Relaxed structures: Fm-3m Au(100) on P4/nmm NdOBr(001)

2 cells of Au(100) on 1 of NdOBr(001), with [010] along [100]; the film is strained by −1.6% and −1.6% in the plane and +2.4% along its normal. The learned potential PET-MAD placed the film on the substrate, for up to three pairs of terminations. DFT then relaxed up to 6 Å on each side of the interface, with the rest of the substrate held and the rest of the film rigid, and the same atoms of each slab alone.

The interface (12 Au, 6 Br, 6 Nd and 6 O atoms), relaxed in r2SCAN+rVV10:
30
Lattice="4.0469 0 0 0 4.0469 0 0 0 48" pbc="T T F"
Br 2.022 0.003 6.859
Nd 0.001 2.024 8.487
O 0.004 0.002 9.725
O 2.028 2.025 9.723
Nd 2.025 0.002 10.965
Br 0 2.023 12.499
Br 2.023 0 14.611
Nd 0 2.023 16.125
O 0 0 17.305
O 2.023 2.023 17.305
Nd 2.023 0 18.485
Br 0 2.023 20
Br 2.023 0 22.111
Nd 4.045 2.022 23.633
O 2.022 2.022 24.81
O 4.045 4.045 24.81
Nd 2.022 4.045 25.992
Br 4.044 2.021 27.549
Au 3.998 1.987 30.633
Au 1.976 4.011 30.621
Au 1.975 1.987 32.715
Au 3.999 4.01 32.715
Au 3.998 1.986 34.828
Au 1.974 4.009 34.844
Au 1.974 1.986 36.94
Au 3.998 4.009 36.94
Au 3.993 1.979 39.06
Au 1.97 4.003 39.06
Au 1.97 1.98 41.164
Au 3.994 4.003 41.164

The slab of P4/nmm NdOBr(001) alone (6 Br, 6 Nd and 6 O atoms), relaxed in r2SCAN+rVV10:
18
Lattice="4.0469 0 0 0 4.0469 0 0 0 34.56" pbc="T T F"
Br 2.022 0.003 6.833
Nd 0.001 2.024 8.461
O 0.004 0.002 9.699
O 2.028 2.025 9.697
Nd 2.025 0.002 10.939
Br 0 2.023 12.473
Br 2.023 0 14.585
Nd 0 2.023 16.099
O 0 0 17.279
O 2.023 2.023 17.279
Nd 2.023 0 18.459
Br 0 2.023 19.974
Br 2.023 0 22.085
Nd 0 2.023 23.61
O 0 0 24.792
O 2.023 2.023 24.792
Nd 2.023 0 25.968
Br 4.046 2.023 27.581

The strained slab of Fm-3m Au(100) alone (12 Au atoms), relaxed in r2SCAN+rVV10:
12
Lattice="4.0469 0 0 0 4.0469 0 0 0 24" pbc="T T F"
Au 3.998 1.991 6.748
Au 1.975 4.014 6.748
Au 1.974 1.991 8.829
Au 3.998 4.015 8.829
Au 3.998 1.991 10.95
Au 1.975 4.015 10.95
Au 1.977 1.993 13.054
Au 4 4.016 13.054
Au 3.996 1.987 15.174
Au 1.972 4.01 15.174
Au 1.973 1.987 17.278
Au 3.997 4.01 17.278
